Relaxed structures from a DFT study of these cases:
- tetrakis(tert-butoxo)hafnium adsorbed on a full inhibitor layer of acetic acid (bound by AcOH + OH* → C2H3O2* + H2O; 6.7 per nm²) on amorphous HfO2 with 6.7 OH per nm²
- the reaction [C2H3O2]* + Hf(OtBu)4 → OtBu* + [C2H3O2]Hf(OtBu)3* (Hf(OtBu)4 = tetrakis(tert-butoxo)hafnium) at a full inhibitor layer of acetic acid (bound by AcOH + OH* → C2H3O2* + H2O; 6.7 per nm²) on amorphous HfO2 with 6.7 OH per nm²
- tetrakis(tert-butoxo)hafnium adsorbed on a full inhibitor layer of acetic acid (bound by AcOH + OH* → C2H3O2* + H2O; 6.7 per nm²), less one molecule per cell, on amorphous HfO2 with 6.7 OH per nm²
- the reaction O-H* + Hf(OtBu)4 → O-Hf(OtBu)3* + tBuOH (Hf(OtBu)4 = tetrakis(tert-butoxo)hafnium) at a full inhibitor layer of acetic acid (bound by AcOH + OH* → C2H3O2* + H2O; 6.7 per nm²), less one molecule per cell, on amorphous HfO2 with 6.7 OH per nm²
- the reaction [C2H3O2]* + Hf(OtBu)4 → OtBu* + [C2H3O2]Hf(OtBu)3* (Hf(OtBu)4 = tetrakis(tert-butoxo)hafnium) at a full inhibitor layer of acetic acid (bound by AcOH + OH* → C2H3O2* + H2O; 6.7 per nm²), less one molecule per cell, on amorphous HfO2 with 6.7 OH per nm²

They can include metastable forms and reference structures, such as a clean host or a free molecule. Learned potentials proposed many of the starting structures, and made any amorphous part.

A slab (C32H66Hf29O75), relaxed in r2SCAN+rVV10 with the first 49 atoms held:
202
Lattice="11.0452 0 0 -0.3012 10.8186 0 0 0 35" pbc="T T F"
H 3.936 6.808 6
O 4.147 7.473 6.655
H 0.503 1.544 7.021
H 2.618 3.776 7.005
O 1.034 0.885 7.479
O 1.971 3.436 7.627
H 6.892 8.544 7.691
O 1.544 9.102 7.87
O 9.528 8.735 8.066
Hf 3.057 7.979 8.209
H 4.377 10.627 8.22
O 2.018 6.307 8.3
O 4.565 9.685 8.311
O 6.901 8.257 8.61
Hf -0.088 9.996 8.559
O 10.165 4.413 8.75
Hf 2.333 1.742 8.914
O 4.261 1.958 8.916
Hf 1.026 4.792 8.981
H 6.879 6.044 8.958
O 9.872 0.572 9.287
O 6.962 5.309 9.578
O 7.571 2.533 9.751
Hf 8.725 8.243 9.782
O 1.72 0.124 9.932
Hf 5.617 9.168 10.042
O 1.548 3.061 10.13
Hf 8.717 4.309 10.109
O 3.958 7.954 10.117
Hf 5.618 2.347 10.356
O 9.403 6.454 10.389
O 10.53 9.066 10.431
O 5.564 0.263 10.567
Hf 8.797 1.012 10.78
O 7.66 9.826 10.836
O 0.983 5.385 10.872
O 5.046 4.194 10.951
O 6.887 7.56 10.973
O 9.74 2.813 11.216
Hf 6.206 5.764 11.69
O 1.466 8.172 11.661
Hf 0.733 10.249 11.7
Hf -0.152 6.857 11.828
Hf 0.517 3.438 11.92
O 7.726 4.499 11.956
O 4.279 2.079 12.061
O 6.846 1.814 12.203
Hf 3.387 7.977 12.179
O 5.192 9.052 12.168
O 9.968 0.154 12.206
O 0.991 1.482 12.326
O 4.176 6.109 12.335
O 10.294 5.02 12.573
O 2.811 10.172 12.556
Hf 5.184 0.304 12.672
Hf 4.022 4 12.704
O 9.4 8.085 12.788
Hf 7.4 8.683 12.769
O 2.129 3.848 13.31
O 6.777 6.82 13.456
O 6.677 10.45 13.513
Hf 7.378 3.126 13.662
O 5.632 4.106 13.748
O 0.415 9.866 13.694
Hf 10.681 1.027 13.916
O 0.442 6.819 13.896
O 8.75 1.69 14.245
O 10.903 3.084 14.174
O 3.032 8.131 14.22
O 4.287 0.467 14.546
Hf 10.249 5.094 14.54
Hf 2.226 10.063 14.641
O 8.258 4.652 14.793
Hf 10.157 8.597 14.892
O 7.933 8.716 14.866
O 1.487 1.116 15.047
Hf 7.892 0.094 15.243
Hf 1.714 3.113 15.217
O 6.508 1.819 15.305
O 3.515 5.56 15.327
O 9.6 10.545 15.274
Hf 7.441 6.675 15.375
O 9.449 6.732 15.408
Hf 1.912 6.823 15.356
O 0.878 4.955 15.692
O 1.048 8.632 15.802
O 3.636 2.959 15.968
O 5.651 7.775 16.019
O 5.747 9.996 16.143
Hf 4.872 1.325 16.299
O 6.247 5.224 16.557
C 5.489 8.847 16.651
O 3.03 10.456 16.674
Hf 3.977 4.814 17.041
H 8.371 3.087 17.065
O 9.664 8.709 17.067
C 6.582 4.178 17.216
O 8.131 0.502 17.345
O 0.964 2.72 17.259
O 2.55 6.612 17.435
O 7.907 7.353 17.43
O 5.625 3.415 17.541
H 8.6 4.778 17.591
H 0.692 0.088 17.674
C 2.78 0.202 17.717
C 7.961 3.901 17.668
C 8.852 8.125 17.813
O 0.406 6.633 18.021
O 6.078 0.952 18.097
H 4.142 8.11 18.11
C 5.015 8.758 18.063
H 1.147 9.403 18.11
O 3.372 1.199 18.165
O 2.465 4.043 18.215
C 7.313 0.793 18.272
C 1.503 3.207 18.279
C 1.572 6.696 18.349
C 1.212 10.478 18.262
H 4.827 9.727 18.514
H 5.811 8.237 18.6
H 7.901 3.568 18.705
O 4.759 5.664 18.821
C 9.002 8.348 19.293
H 1.096 10.763 19.304
H 9.487 9.304 19.479
H 8.917 1.232 19.603
H 0.236 2.117 19.617
C 1.054 2.832 19.648
C 7.864 0.956 19.654
H 9.648 7.555 19.675
C 2.022 6.883 19.764
H 2.767 7.678 19.832
H 8.043 8.293 19.807
C 5.038 5.379 20.044
H 9.45 3.939 20.103
H 2.498 5.963 20.103
H 7.29 1.688 20.223
H 1.916 2.419 20.178
H 0.746 3.729 20.184
H 7.495 10.818 20.176
H 3.667 0.083 20.337
H 8.699 5.528 20.297
H 1.171 7.109 20.403
H 6.729 6.574 20.45
O 4.784 4.279 20.566
H 5.199 7.436 20.602
C 9.295 4.764 20.799
C 5.701 6.49 20.81
H 10.273 5.195 21.038
H 5.615 10.317 21.2
C 2.99 10.766 21.351
H 2.377 0.537 21.463
H 2.741 9.713 21.515
O 7.267 3.901 21.716
H 2.349 4.612 21.761
H 9.354 2.27 21.888
H 5.707 6.298 21.879
O 4.692 1.751 22.025
C 8.586 4.279 22.061
H 3.34 6.931 22.232
C 5.284 10.355 22.24
C 4.343 0.419 22.349
C 9.324 3.07 22.634
Hf 5.545 3.407 22.602
H 8.096 6.311 22.621
H 5.071 9.336 22.573
C 2.062 4.579 22.812
H 10.351 3.32 22.913
H 1.07 5.024 22.927
H 6.091 10.764 22.852
H 2.009 3.529 23.111
C 8.539 5.423 23.076
C 3.134 6.799 23.295
O 4.373 4.76 23.398
H 9.541 5.684 23.428
H 8.796 2.695 23.51
H 2.179 7.279 23.524
C 3.104 5.313 23.656
C 3.777 0.367 23.764
H 2.92 1.04 23.849
H 7.937 5.137 23.937
H 3.92 7.301 23.863
H 3.151 10.175 24.022
O 6.331 2.801 24.272
H 4.535 0.685 24.478
H 8.092 1.037 25.124
C 2.781 5.15 25.139
H 6.469 0.395 25.416
H 2.777 4.093 25.408
H 1.803 5.574 25.375
C 6.629 2.548 25.63
H 8.584 3.495 25.557
C 7.2 1.135 25.747
H 3.535 5.657 25.745
H 7.261 4.576 26.032
H 4.59 1.988 26.124
C 7.657 3.563 26.128
H 4.961 3.701 26.357
C 5.355 2.689 26.46
H 7.473 0.909 26.78
H 7.89 3.384 27.18
H 5.557 2.498 27.516

A slab (C32H66Hf29O75), relaxed in r2SCAN+rVV10 with the first 49 atoms held:
202
Lattice="11.0452 0 0 -0.3012 10.8186 0 0 0 35" pbc="T T F"
H 3.936 6.808 6
O 4.147 7.473 6.655
H 0.503 1.544 7.021
H 2.618 3.776 7.005
O 1.034 0.885 7.479
O 1.971 3.436 7.627
H 6.892 8.544 7.691
O 1.544 9.102 7.87
O 9.528 8.735 8.066
Hf 3.057 7.979 8.209
H 4.377 10.627 8.22
O 2.018 6.307 8.3
O 4.565 9.685 8.311
O 6.901 8.257 8.61
Hf -0.088 9.996 8.559
O 10.165 4.413 8.75
Hf 2.333 1.742 8.914
O 4.261 1.958 8.916
Hf 1.026 4.792 8.981
H 6.879 6.044 8.958
O 9.872 0.572 9.287
O 6.962 5.309 9.578
O 7.571 2.533 9.751
Hf 8.725 8.243 9.782
O 1.72 0.124 9.932
Hf 5.617 9.168 10.042
O 1.548 3.061 10.13
Hf 8.717 4.309 10.109
O 3.958 7.954 10.117
Hf 5.618 2.347 10.356
O 9.403 6.454 10.389
O 10.53 9.066 10.431
O 5.564 0.263 10.567
Hf 8.797 1.012 10.78
O 7.66 9.826 10.836
O 0.983 5.385 10.872
O 5.046 4.194 10.951
O 6.887 7.56 10.973
O 9.74 2.813 11.216
Hf 6.206 5.764 11.69
O 1.466 8.172 11.661
Hf 0.733 10.249 11.7
Hf -0.152 6.857 11.828
Hf 0.517 3.438 11.92
O 7.726 4.499 11.956
O 4.279 2.079 12.061
O 6.846 1.814 12.203
Hf 3.387 7.977 12.179
O 5.192 9.052 12.168
O 9.963 0.152 12.208
O 0.99 1.48 12.327
O 4.178 6.109 12.338
O 10.293 5.023 12.572
O 2.809 10.171 12.555
Hf 5.186 0.302 12.671
Hf 4.025 3.999 12.7
O 9.399 8.084 12.787
Hf 7.401 8.682 12.772
O 2.13 3.861 13.299
O 6.783 6.816 13.456
O 6.678 10.45 13.519
Hf 7.377 3.126 13.665
O 5.632 4.108 13.749
O 0.41 9.862 13.695
Hf 10.671 1.022 13.915
O 0.441 6.824 13.899
O 10.899 3.082 14.155
O 3.032 8.134 14.221
O 8.745 1.687 14.254
O 4.28 0.464 14.542
Hf 10.252 5.095 14.538
Hf 2.222 10.058 14.644
O 8.261 4.643 14.803
Hf 10.154 8.595 14.892
O 7.935 8.715 14.868
O 1.481 1.108 15.039
Hf 1.71 3.097 15.19
Hf 7.885 0.092 15.254
O 6.502 1.819 15.305
O 9.595 10.545 15.284
O 3.54 5.596 15.37
Hf 7.437 6.668 15.379
O 9.448 6.729 15.41
Hf 1.915 6.826 15.362
O 0.894 4.955 15.674
O 1.047 8.631 15.811
O 3.625 2.971 15.948
O 5.657 7.769 15.994
O 5.735 9.989 16.133
Hf 4.856 1.334 16.286
O 6.249 5.222 16.583
C 5.473 8.836 16.627
O 3.005 10.484 16.684
H 8.364 3.082 17.132
Hf 3.937 4.793 17.068
O 9.671 8.702 17.064
O 0.877 2.752 17.176
C 6.569 4.177 17.244
O 8.094 0.475 17.384
O 7.905 7.357 17.43
O 5.61 3.407 17.547
O 2.502 6.603 17.455
H 0.665 0.044 17.589
H 8.583 4.78 17.634
C 2.747 0.263 17.707
C 7.946 3.902 17.722
C 8.86 8.119 17.812
H 4.078 8.099 18.04
C 4.963 8.732 18.024
O 6.022 0.929 18.076
O 3.333 1.271 18.132
O 0.369 6.573 18.083
C 1.276 3.374 18.19
O 2.359 4.043 18.211
C 7.243 0.717 18.294
H 1.164 9.469 18.25
C 1.175 10.558 18.259
C 1.542 6.669 18.386
H 4.775 9.694 18.485
H 5.734 8.189 18.576
H 7.884 3.576 18.763
O 4.702 5.623 18.839
H 1.304 0.151 19.252
H 10.815 4.262 19.32
C 9.016 8.327 19.291
C 0.424 3.389 19.411
H 10.852 2.495 19.457
H 9.654 9.186 19.487
C 7.697 0.752 19.72
H 9.494 7.434 19.7
H 8.782 0.756 19.788
C 2.009 6.868 19.796
H 2.813 7.603 19.844
H 8.049 8.449 19.778
C 5.14 5.35 20.023
H 4.657 0.356 20.112
H 6.665 6.803 20.085
H 7.256 1.609 20.234
H 2.413 5.927 20.176
H 7.007 10.685 20.23
H 1.019 3.506 20.313
H 1.173 7.176 20.421
H 2.98 2.198 20.484
O 5.026 4.234 20.55
H 8.97 5.039 20.455
C 5.815 6.508 20.704
H 5.125 7.353 20.746
H 3.165 10.022 20.761
C 3.991 10.694 21.019
H 1.795 1.137 21.289
C 2.684 1.758 21.437
H 9.404 2.659 21.38
C 9.18 5.389 21.469
H 4.796 10.098 21.459
H 10.255 5.569 21.564
H 8.659 6.336 21.614
H 6.157 6.255 21.701
C 3.842 0.945 22.012
H 2.423 2.562 22.133
O 4.929 1.815 22.235
O 7.345 4.068 22.212
C 9.503 3.073 22.386
C 8.693 4.364 22.493
H 3.138 7.38 22.508
H 10.563 3.244 22.59
Hf 5.517 3.598 22.774
H 1.854 6.19 22.793
H 9.123 2.336 23.096
O 4.194 5.022 23.064
H 2.304 10.413 23.177
C 3.428 0.297 23.33
C 2.622 6.798 23.276
H 3.97 10.571 23.761
C 8.821 4.958 23.894
H 5.232 7.322 23.888
H 3.107 1.059 24.042
C 3.612 5.896 24.01
H 8.208 5.859 23.976
H 2.135 7.492 23.965
H 9.858 5.22 24.118
O 5.871 3.231 24.643
H 8.47 4.243 24.637
H 2.114 4.456 24.593
C 4.716 6.736 24.653
H 7.166 0.973 24.923
C 2.882 5.072 25.068
H 5.441 6.082 25.141
H 8.27 2.276 25.392
H 4.311 7.426 25.397
H 3.591 4.414 25.571
H 4.784 1.006 25.674
C 7.389 1.711 25.697
H 2.403 5.712 25.813
C 6.186 2.636 25.883
C 4.991 1.818 26.37
H 4.102 2.445 26.446
H 7.324 4.363 26.531
H 7.624 1.183 26.624
C 6.503 3.741 26.89
H 5.629 4.378 27.038
H 5.195 1.388 27.353
H 6.787 3.317 27.856

A slab (C16H30Hf28O71), relaxed in r2SCAN+rVV10 with the first 49 atoms held:
145
Lattice="11.0452 0 0 -0.3012 10.8186 0 0 0 30" pbc="T T F"
H 3.936 6.808 6
O 4.147 7.473 6.655
H 0.503 1.544 7.021
H 2.618 3.776 7.005
O 1.034 0.885 7.479
O 1.971 3.436 7.627
H 6.892 8.544 7.691
O 1.544 9.102 7.87
O 9.528 8.735 8.066
Hf 3.057 7.979 8.209
H 4.377 10.627 8.22
O 2.018 6.307 8.3
O 4.565 9.685 8.312
O 6.901 8.257 8.61
Hf -0.088 9.996 8.559
O 10.165 4.413 8.75
Hf 2.333 1.742 8.914
O 4.261 1.958 8.916
Hf 1.026 4.792 8.981
H 6.879 6.044 8.958
O 9.872 0.572 9.287
O 6.962 5.309 9.578
O 7.571 2.533 9.751
Hf 8.725 8.243 9.782
O 1.72 0.124 9.932
Hf 5.617 9.168 10.042
O 1.548 3.061 10.13
Hf 8.717 4.309 10.109
O 3.958 7.954 10.117
Hf 5.618 2.347 10.356
O 9.403 6.454 10.389
O 10.53 9.066 10.431
O 5.564 0.263 10.567
Hf 8.797 1.012 10.78
O 7.66 9.826 10.836
O 0.983 5.385 10.872
O 5.046 4.194 10.951
O 6.887 7.56 10.973
O 9.74 2.813 11.216
Hf 6.206 5.764 11.69
O 1.466 8.172 11.661
Hf 0.733 10.249 11.7
Hf -0.152 6.857 11.828
Hf 0.517 3.438 11.92
O 7.726 4.499 11.956
O 4.279 2.079 12.061
O 6.846 1.814 12.203
Hf 3.387 7.977 12.179
O 5.192 9.052 12.168
O 9.961 0.154 12.211
O 0.987 1.48 12.326
O 4.176 6.109 12.336
O 10.294 5.021 12.568
O 2.808 10.176 12.557
Hf 5.181 0.302 12.672
Hf 4.023 4 12.702
O 9.399 8.085 12.788
Hf 7.401 8.684 12.771
O 2.129 3.854 13.305
O 6.777 6.82 13.453
O 6.675 10.449 13.519
Hf 7.379 3.125 13.661
O 5.635 4.108 13.743
O 0.41 9.865 13.696
Hf 10.675 1.024 13.918
O 0.444 6.822 13.893
O 10.903 3.082 14.163
O 3.03 8.141 14.221
O 8.746 1.686 14.257
O 4.288 0.457 14.549
Hf 10.257 5.094 14.534
Hf 2.221 10.065 14.647
O 8.269 4.645 14.786
Hf 10.153 8.598 14.894
O 7.934 8.713 14.868
O 1.484 1.114 15.041
Hf 1.716 3.107 15.206
Hf 7.885 0.088 15.252
O 6.504 1.818 15.312
O 3.532 5.596 15.339
O 9.596 10.544 15.289
Hf 7.442 6.66 15.37
O 9.452 6.729 15.402
Hf 1.913 6.828 15.356
O 0.889 4.957 15.681
O 1.043 8.635 15.811
O 3.637 2.963 15.945
O 5.664 7.754 16.032
O 5.746 9.977 16.152
Hf 4.856 1.337 16.294
O 6.262 5.178 16.521
C 5.485 8.828 16.656
O 3.01 10.496 16.69
H 8.379 3.09 17.018
Hf 3.958 4.831 17.053
O 9.663 8.682 17.085
O 0.884 2.725 17.21
C 6.578 4.157 17.219
O 8.11 0.466 17.38
O 2.498 6.614 17.438
O 7.916 7.305 17.425
O 5.614 3.418 17.579
H 8.596 4.757 17.606
H 0.683 0.041 17.683
C 2.77 0.238 17.742
C 7.966 3.871 17.662
C 8.871 8.06 17.822
H 4.018 8.189 18.036
O 6.044 0.935 18.086
O 0.382 6.549 18.123
C 4.958 8.739 18.052
O 3.355 1.237 18.19
C 1.37 3.295 18.216
O 2.392 4.048 18.153
H 1.192 9.417 18.217
C 7.26 0.694 18.291
C 1.213 10.502 18.302
C 1.561 6.644 18.397
H 4.838 9.709 18.522
H 5.658 8.11 18.606
H 7.934 3.488 18.682
O 4.757 5.719 18.741
H 1.378 0.026 19.326
C 9.032 8.203 19.311
H 0.007 2.33 19.548
H 9.725 9.009 19.543
C 0.738 3.133 19.557
C 7.716 0.669 19.72
H 9.44 7.267 19.695
H 8.799 0.618 19.789
H 0.241 4.076 19.805
H 7.058 6.107 19.778
C 2.068 6.793 19.8
H 8.066 8.373 19.786
C 5.085 5.263 19.932
H 2.859 7.542 19.855
H 2.507 5.844 20.118
H 7.322 1.541 20.244
H 6.981 10.611 20.206
H 1.515 2.963 20.302
O 4.481 4.384 20.519
C 6.279 5.968 20.53
H 1.243 7.056 20.458
H 5.969 6.967 20.852
H 6.655 5.425 21.394

A slab (C16H30Hf28O71), relaxed in r2SCAN+rVV10 with the first 49 atoms held:
145
Lattice="11.0452 0 0 -0.3012 10.8186 0 0 0 30" pbc="T T F"
H 3.936 6.808 6
O 4.147 7.473 6.655
H 0.503 1.544 7.021
H 2.618 3.776 7.005
O 1.034 0.885 7.479
O 1.971 3.436 7.627
H 6.892 8.544 7.691
O 1.544 9.102 7.87
O 9.528 8.735 8.066
Hf 3.057 7.979 8.209
H 4.377 10.627 8.22
O 2.018 6.307 8.3
O 4.565 9.685 8.312
O 6.901 8.257 8.61
Hf -0.088 9.996 8.559
O 10.165 4.413 8.75
Hf 2.333 1.742 8.914
O 4.261 1.958 8.916
Hf 1.026 4.792 8.981
H 6.879 6.044 8.958
O 9.872 0.572 9.287
O 6.962 5.309 9.578
O 7.571 2.533 9.751
Hf 8.725 8.243 9.782
O 1.72 0.124 9.932
Hf 5.617 9.168 10.042
O 1.548 3.061 10.13
Hf 8.717 4.309 10.109
O 3.958 7.954 10.117
Hf 5.618 2.347 10.356
O 9.403 6.454 10.389
O 10.53 9.066 10.431
O 5.564 0.263 10.567
Hf 8.797 1.012 10.78
O 7.66 9.826 10.836
O 0.983 5.385 10.872
O 5.046 4.194 10.951
O 6.887 7.56 10.973
O 9.74 2.813 11.216
Hf 6.206 5.764 11.69
O 1.466 8.172 11.661
Hf 0.733 10.249 11.7
Hf -0.152 6.857 11.828
Hf 0.517 3.438 11.92
O 7.726 4.499 11.956
O 4.279 2.079 12.061
O 6.846 1.814 12.203
Hf 3.387 7.977 12.179
O 5.192 9.052 12.168
O 9.962 0.153 12.21
O 0.988 1.48 12.327
O 4.175 6.109 12.336
O 10.295 5.021 12.568
O 2.807 10.176 12.557
Hf 5.182 0.302 12.672
Hf 4.023 4 12.701
O 9.399 8.085 12.788
Hf 7.401 8.685 12.77
O 2.129 3.856 13.306
O 6.776 6.82 13.453
O 6.675 10.45 13.519
Hf 7.377 3.124 13.663
O 5.633 4.11 13.744
O 0.41 9.864 13.696
Hf 10.675 1.023 13.918
O 0.443 6.822 13.894
O 10.902 3.082 14.162
O 3.027 8.14 14.219
O 8.747 1.687 14.256
O 4.286 0.458 14.549
Hf 10.255 5.094 14.534
Hf 2.221 10.064 14.648
O 8.268 4.644 14.786
Hf 10.153 8.597 14.895
O 7.934 8.716 14.867
O 1.481 1.113 15.042
Hf 1.711 3.105 15.205
Hf 7.886 0.09 15.252
O 6.503 1.819 15.306
O 3.533 5.598 15.347
O 9.597 10.544 15.29
Hf 7.441 6.665 15.37
O 9.45 6.729 15.405
Hf 1.913 6.827 15.358
O 0.886 4.958 15.683
O 1.042 8.632 15.812
O 3.63 2.96 15.949
O 5.661 7.766 16.023
O 5.747 9.986 16.153
Hf 4.858 1.337 16.293
O 6.261 5.191 16.519
C 5.486 8.835 16.654
O 3.01 10.491 16.689
H 8.383 3.092 17.061
Hf 3.956 4.821 17.054
O 9.66 8.686 17.085
O 0.889 2.728 17.212
C 6.581 4.168 17.212
O 8.113 0.485 17.378
O 2.491 6.614 17.444
O 7.907 7.317 17.423
O 5.621 3.417 17.555
H 8.598 4.779 17.595
H 0.684 0.036 17.687
C 2.77 0.232 17.742
C 7.965 3.896 17.673
C 8.859 8.074 17.82
H 4.024 8.199 18.039
O 6.044 0.941 18.085
C 4.968 8.741 18.053
O 3.353 1.231 18.191
C 1.371 3.293 18.222
O 2.391 4.05 18.167
O 0.382 6.55 18.154
H 1.191 9.409 18.213
C 7.265 0.725 18.288
C 1.214 10.494 18.303
C 1.565 6.648 18.41
H 4.859 9.709 18.53
H 5.667 8.102 18.597
H 7.922 3.546 18.706
O 4.77 5.721 18.736
H 1.382 0.013 19.329
C 9.007 8.232 19.308
H -0.003 2.323 19.539
H 9.661 9.069 19.54
C 0.737 3.118 19.561
C 7.731 0.744 19.714
H 9.459 7.316 19.695
H 8.814 0.828 19.772
H 0.252 4.062 19.826
C 2.087 6.803 19.809
H 8.033 8.357 19.781
C 5.075 5.247 19.925
H 2.896 7.531 19.852
H 6.962 6.252 20.017
H 2.5 5.845 20.136
H 7.128 10.624 20.185
H 7.232 1.548 20.255
H 1.514 2.923 20.302
O 4.592 4.239 20.407
H 1.273 7.092 20.471
C 6.09 6.095 20.655
H 5.66 7.081 20.851
H 6.377 5.632 21.596

A slab (C32H66Hf29O75), relaxed in r2SCAN+rVV10 with the first 49 atoms held:
202
Lattice="11.0452 0 0 -0.3012 10.8186 0 0 0 35" pbc="T T F"
H 3.936 6.808 6
O 4.147 7.473 6.655
H 0.503 1.544 7.021
H 2.618 3.776 7.005
O 1.034 0.885 7.479
O 1.971 3.436 7.627
H 6.892 8.544 7.691
O 1.544 9.102 7.869
O 9.528 8.735 8.066
Hf 3.057 7.979 8.209
H 4.377 10.627 8.22
O 2.018 6.307 8.3
O 4.565 9.685 8.311
O 6.901 8.257 8.61
Hf -0.088 9.996 8.559
O 10.165 4.413 8.75
Hf 2.333 1.742 8.914
O 4.261 1.958 8.916
Hf 1.026 4.792 8.981
H 6.879 6.044 8.958
O 9.872 0.572 9.287
O 6.962 5.309 9.578
O 7.571 2.533 9.751
Hf 8.725 8.243 9.782
O 1.72 0.124 9.932
Hf 5.617 9.168 10.042
O 1.548 3.061 10.13
Hf 8.717 4.309 10.109
O 3.958 7.954 10.117
Hf 5.618 2.347 10.356
O 9.403 6.454 10.389
O 10.53 9.066 10.431
O 5.564 0.263 10.567
Hf 8.797 1.012 10.78
O 7.66 9.826 10.836
O 0.983 5.385 10.872
O 5.046 4.194 10.951
O 6.887 7.56 10.973
O 9.74 2.813 11.216
Hf 6.206 5.764 11.69
O 1.466 8.172 11.661
Hf 0.733 10.249 11.7
Hf -0.152 6.857 11.828
Hf 0.517 3.438 11.92
O 7.726 4.499 11.956
O 4.279 2.079 12.061
O 6.846 1.814 12.203
Hf 3.387 7.977 12.179
O 5.192 9.052 12.168
O 9.994 0.203 12.215
O 1.04 1.511 12.342
O 4.176 6.107 12.345
O 10.264 5.02 12.509
O 2.815 10.114 12.542
Hf 5.192 0.3 12.665
Hf 4.009 3.99 12.666
Hf 7.398 8.711 12.746
O 9.408 8.103 12.772
O 6.777 6.846 13.408
O 2.18 3.944 13.453
O 6.672 10.472 13.507
Hf 7.316 3.109 13.7
O 0.417 9.933 13.696
O 5.566 4.126 13.756
O 0.417 6.771 13.921
Hf 10.75 1.107 13.959
O 10.947 3.157 14.14
O 8.772 1.749 14.269
O 2.953 8.003 14.276
O 4.276 0.343 14.52
Hf 10.145 5.1 14.479
Hf 2.217 9.924 14.61
O 8.176 4.676 14.765
Hf 10.12 8.618 14.847
O 7.937 8.781 14.82
Hf 7.925 0.126 15.218
O 1.462 1.298 15.156
O 6.448 1.806 15.248
Hf 1.783 3.309 15.349
Hf 7.403 6.712 15.316
O 9.623 10.585 15.273
O 9.399 6.763 15.401
Hf 1.761 6.72 15.577
O 5.562 7.919 15.69
O 0.596 4.951 15.794
O 0.938 8.63 15.751
O 3.038 5.193 16.196
Hf 4.869 1.135 16.274
O 3.651 2.709 16.31
O 5.819 10.042 16.296
O 6.211 5.462 16.505
C 5.426 8.826 16.521
O 2.962 10.282 16.577
O 9.593 8.748 17.09
O 8.212 0.632 17.308
H 8.267 3.488 17.323
O 7.709 7.538 17.314
H 0.768 0.485 17.363
C 6.556 4.664 17.404
H 8.666 5.209 17.53
C 2.765 0.023 17.646
O 1.542 6.989 17.625
H 10.201 2.432 17.689
O 1.547 3.326 17.72
H 3.857 8.043 17.749
C 7.968 4.421 17.807
C 8.657 8.267 17.759
H 0.72 9.635 17.756
Hf 3.594 4.132 17.901
C 4.832 8.522 17.857
O 6.191 1.263 18.013
O 5.678 3.994 18.023
C 1.05 10.638 18.008
O 3.54 0.771 18.247
C 7.394 0.961 18.214
H 5.497 7.788 18.313
O 10.676 6.231 18.514
C 0.627 6.946 18.547
H 4.755 9.41 18.483
C 10.53 2.666 18.7
C 0.757 3.42 18.727
H 7.999 4.276 18.887
H 1.197 0.076 19.055
H 10.717 1.725 19.219
O 3.572 5.814 19.188
C 8.612 8.523 19.237
H 9.777 3.207 19.262
H 9.195 9.4 19.506
C 7.893 0.99 19.629
O 3.764 3.082 19.559
H 7.583 8.623 19.585
H 0.188 8.734 19.59
H 8.912 0.627 19.688
O 1.095 4.068 19.736
H 9.06 7.644 19.705
C 0.859 7.886 19.714
H 1.879 8.27 19.736
H 5.174 0.816 19.928
H 7.844 2.011 20.007
H 7.242 0.391 20.265
H 6.278 3.251 20.264
C 3.459 6.201 20.387
H 5.468 6.95 20.487
H 4.206 8.178 20.57
H 3.617 0.544 20.701
H 0.595 7.406 20.652
C 4.554 1.097 20.771
C 4.287 2.607 20.776
H 8.101 6.04 20.801
C 4.485 7.174 20.901
H 10.732 0.463 21.05
C 5.575 3.371 21.085
H 5.367 4.438 21.187
O 2.537 5.861 21.171
H 2.312 2.45 21.593
H 5.051 0.826 21.708
H 8.169 4.542 21.744
H 1.269 0.549 21.843
Hf 0.882 4.572 21.845
C 8.098 5.63 21.813
H 9.267 8.158 21.751
C 3.282 2.858 21.891
O 10.468 5.813 21.917
C 0.193 0.486 22.017
H 6.033 3.023 22.016
H 4.511 7.167 21.988
H 8.731 1.643 22.069
O -0.012 2.873 22.14
H 3.236 3.921 22.12
H 7.151 5.881 22.296
H 10.729 10.363 22.528
C 9.28 6.168 22.612
C 9.238 7.689 22.732
C 10.747 1.677 22.842
H 3.571 2.36 22.818
C 9.235 1.578 23.034
H 8.33 8.011 23.248
H 10.102 8.035 23.304
H 8.965 0.63 23.504
H 4.161 5.493 23.539
H 2.382 7.324 23.517
O 1.587 4.816 23.631
H 8.873 2.391 23.665
H 9.402 4.463 23.934
C 9.297 5.546 24.006
H 1.483 1.775 24.07
C 0.402 1.707 24.198
C 3.79 5.173 24.515
H 8.373 5.774 24.541
C 2.066 6.989 24.507
H 3.965 4.1 24.612
C 2.3 5.485 24.649
H 10.14 5.93 24.581
H 1.005 7.218 24.621
H 0.173 0.805 24.77
H 0.077 2.579 24.768
H 4.363 5.688 25.289
H 2.623 7.547 25.264
C 1.787 4.985 25.997
H 1.948 3.908 26.081
H 0.718 5.18 26.092
H 2.306 5.48 26.821
